Relaxed crystal structures

MnSnF4 (Cmc21), relaxed in r2SCAN+U:
{"group": "Cmc2_1", "cell": {"a": 4.235, "b": 15.068, "c": 5.818}, "sites": [["Sn", "4a", 0.5, 0.3417, 0.46], ["Mn", "4a", 0, 0.4106, -0.0867], ["F", "4a", 0, 0.3293, 0.6043], ["F", "4a", 0, 0.2871, 0.0912], ["F", "4a", 0, 0.4762, 0.2162], ["F", "4a", 0.5, 0.3911, -0.1845]]}
